Relaxed structures: In0.25Ga0.75As0.1875Sb0.8125/In0.375Al0.25Ga0.375As0.25Sb0.75 on GaSb(001)

Each layer is strained to the substrate's lattice, and an alloy is one quasirandom cell.

Bulk In0.375Al0.25Ga0.375As0.25Sb0.75, strained in its (001) plane (4 Al, 4 As, 6 Ga, 6 In and 12 Sb atoms), relaxed in r2SCAN+rVV10:
32
Lattice="8.6394 0 0 0 8.6394 0 0 0 12.4224" pbc="T T T"
In 0.013 0.122 0.785
Ga 4.308 0.121 0.768
In 4.391 4.224 0.851
Ga 8.561 4.195 0.887
Sb 2.262 0.05 2.417
Sb 6.382 0.052 2.391
Sb 2.073 4.281 2.405
As 6.56 4.256 2.387
Ga 6.499 6.374 3.774
Ga 2.147 6.475 3.848
Ga 6.421 2.257 3.883
Al 2.268 2.181 3.984
As 4.356 2.274 5.299
Sb 4.327 6.371 5.32
Sb 8.631 2.164 5.376
Sb 0 6.485 5.4
In 4.307 0.113 6.838
Al 4.303 4.184 6.841
Ga 0.001 0.037 6.912
Al 0.021 4.29 6.95
Sb 6.444 4.251 8.384
Sb 2.068 0.136 8.55
Sb 6.556 0.056 8.463
Sb 2.199 4.16 8.475
In 6.474 6.454 10.041
In 2.151 6.44 10.058
In 6.486 2.178 10.25
Al 2.138 2.188 10.284
As 4.232 2.094 11.686
As 0.071 2.294 11.71
Sb 8.615 6.351 11.784
Sb 4.327 6.566 11.756

A superlattice of the two layers (5 Al, 10 As, 28 Ga, 15 In and 38 Sb atoms), relaxed in r2SCAN:
96
Lattice="8.6394 0 0 0 8.6394 0 0 0 37.0707" pbc="T T T"
Ga 4.275 0.039 0.672
Ga 4.34 4.259 0.674
Ga 8.629 4.379 0.694
In 0.075 8.596 0.776
Sb 2.169 4.402 2.174
Sb 6.481 4.391 2.234
As 2.29 8.558 2.205
Sb 6.378 8.588 2.265
In 2.169 2.076 3.737
Ga 2.217 6.568 3.705
Ga 6.448 6.499 3.816
In 6.497 2.163 3.914
Sb 0.03 6.526 5.27
Sb 4.308 6.506 5.339
Sb 4.273 2.135 5.538
Sb 0.068 2.128 5.574
Ga 0.004 4.419 6.903
Ga 4.316 4.374 6.882
Ga 0.09 8.544 7.011
Ga 4.244 8.583 6.994
Sb 2.187 4.448 8.377
Sb 6.446 4.365 8.45
As 2.181 8.503 8.39
Sb 6.469 8.613 8.468
In 2.171 2.073 9.839
Ga 2.259 6.564 9.929
Ga 6.451 2.161 9.962
Ga 6.351 6.502 10.034
Sb 0.021 6.447 11.357
As 4.269 6.54 11.434
Sb 8.583 2.222 11.494
Sb 4.356 2.129 11.565
Ga 4.299 4.484 12.848
Ga 0.007 4.39 12.969
Ga 4.246 8.499 13.024
In 0.096 8.595 13.096
Sb 2.195 4.423 14.441
Sb 6.434 4.464 14.421
As 2.273 8.523 14.575
Sb 6.387 8.52 14.568
In 2.223 2.105 16.034
In 6.409 2.209 16.059
Ga 2.178 6.522 16.057
Ga 6.467 6.453 16.142
Sb 0.006 6.403 17.627
Sb 4.313 6.522 17.642
Sb 8.63 2.271 17.708
Sb 4.318 2.095 17.848
In 8.63 0.002 19.287
Ga 8.556 4.345 19.328
Ga 4.332 8.565 19.294
In 4.391 4.377 19.411
Sb 2.042 4.342 20.899
As 6.584 4.344 20.89
Sb 2.256 8.629 20.902
Sb 6.389 8.615 20.924
Ga 6.43 2.266 22.319
Al 2.264 2.179 22.41
Ga 6.514 6.371 22.363
Ga 2.133 6.478 22.407
As 4.352 2.279 23.746
Sb 8.638 2.16 23.834
Sb 4.32 6.367 23.858
Sb 0.007 6.482 23.962
In 4.303 0.134 25.328
Al 4.301 4.162 25.332
Ga 0.002 0.056 25.413
Al 0.025 4.263 25.449
Sb 6.444 4.237 26.875
Sb 2.065 0.14 27.046
Sb 6.557 0.058 26.953
Sb 2.2 4.142 26.97
In 2.145 6.431 28.545
In 6.485 6.448 28.529
In 6.494 2.17 28.74
Al 2.133 2.183 28.776
As 4.232 2.078 30.145
As 0.073 2.293 30.205
Sb 4.328 6.574 30.235
Sb 8.618 6.333 30.297
In 0.022 0.122 31.697
Ga 4.298 0.134 31.673
In 4.401 4.207 31.706
Ga 8.561 4.17 31.836
Sb 2.267 0.065 33.337
Sb 6.375 0.071 33.281
Sb 2.125 4.243 33.302
As 6.516 4.217 33.301
Ga 6.449 6.375 34.602
Ga 2.19 6.451 34.702
Ga 6.372 2.231 34.849
Al 2.3 2.182 34.942
Sb 8.62 6.422 36.121
Sb 4.338 6.443 36.224
Sb 8.632 2.235 36.273
As 4.342 2.176 36.362
